Relaxed structures: I-42d MgGeP2(110) on P42/mnm SnO2(110)

2 cells of MgGeP2(110) on 4 of SnO2(110), with [1-1-1] along [001]; the film is strained by +4.3% and −4.0% in the plane and +0.3% along its normal. The learned potential PET-MAD placed the film on the substrate, for up to three pairs of terminations. DFT then relaxed up to 6 Å on each side of the interface, with the rest of the substrate held and the rest of the film rigid, and the same atoms of each slab alone.

The strained slab of I-42d MgGeP2(110) alone (18 Ge, 18 Mg and 36 P atoms), relaxed in r2SCAN+rVV10:
72
Lattice="-6.4097 0 0 -3.2048 -13.4405 0 0 0 30.24" pbc="T T F"
P -6.085 -13.237 6.588
P -7.687 -6.517 6.589
P -3.494 -9.573 6.974
P -5.096 -2.853 6.974
Mg -5.756 -10.795 7.247
Mg -7.358 -4.075 7.248
Ge -3.163 -7.283 7.392
Ge -4.765 -0.562 7.392
P -9.358 -12.888 8.846
P -4.55 -6.168 8.846
Mg -6.854 -7.206 8.939
Mg -2.047 -0.486 8.939
Ge -2.768 -10.516 8.975
Ge -4.371 -3.795 8.975
P -7.003 -9.769 9.164
P -2.196 -3.048 9.164
P -3.803 -9.773 10.932
P -5.405 -3.052 10.932
Mg -3.627 -7.195 11.036
Mg -5.229 -0.475 11.036
Ge -5.978 -10.527 11.094
Ge -1.17 -3.806 11.094
P -6.106 -12.893 11.154
P -7.708 -6.173 11.154
P -6.917 -9.524 12.976
P -2.11 -2.804 12.976
Mg -2.804 -10.554 13.111
Ge -6.805 -7.162 13.082
Mg -4.406 -3.834 13.111
Ge -1.998 -0.441 13.082
P -9.443 -13.128 13.218
P -4.635 -6.407 13.218
P -6.237 -13.126 15.014
P -7.839 -6.406 15.014
Mg -6.009 -10.551 15.12
Ge -3.599 -7.162 15.148
Mg -1.201 -3.83 15.12
Ge -5.202 -0.442 15.148
P -3.712 -9.524 15.254
P -5.314 -2.804 15.254
P -9.32 -12.884 17.051
P -4.513 -6.164 17.051
Ge -2.799 -10.522 17.158
Mg -6.81 -7.194 17.186
Ge -4.402 -3.802 17.158
Mg -2.002 -0.474 17.186
P -7.039 -9.767 17.294
P -2.232 -3.047 17.294
P -3.818 -9.785 19.118
P -5.42 -3.065 19.118
Ge -5.994 -10.545 19.207
Mg -3.614 -7.193 19.19
Ge -1.186 -3.824 19.207
Mg -5.216 -0.472 19.19
P -6.109 -12.905 19.345
P -7.711 -6.185 19.345
P -6.928 -9.536 21.083
P -2.121 -2.816 21.083
Ge -6.784 -7.172 21.269
Ge -1.977 -0.452 21.269
P -9.421 -13.117 21.418
Mg -2.805 -10.545 21.361
P -4.613 -6.396 21.418
Mg -4.407 -3.825 21.361
Ge -3.356 -7.619 22.884
Ge -4.959 -0.899 22.884
Mg -5.777 -10.731 22.981
Mg -0.97 -4.01 22.981
P -6.141 -13.319 23.306
P -7.743 -6.599 23.306
P -3.586 -9.668 23.651
P -5.188 -2.948 23.651
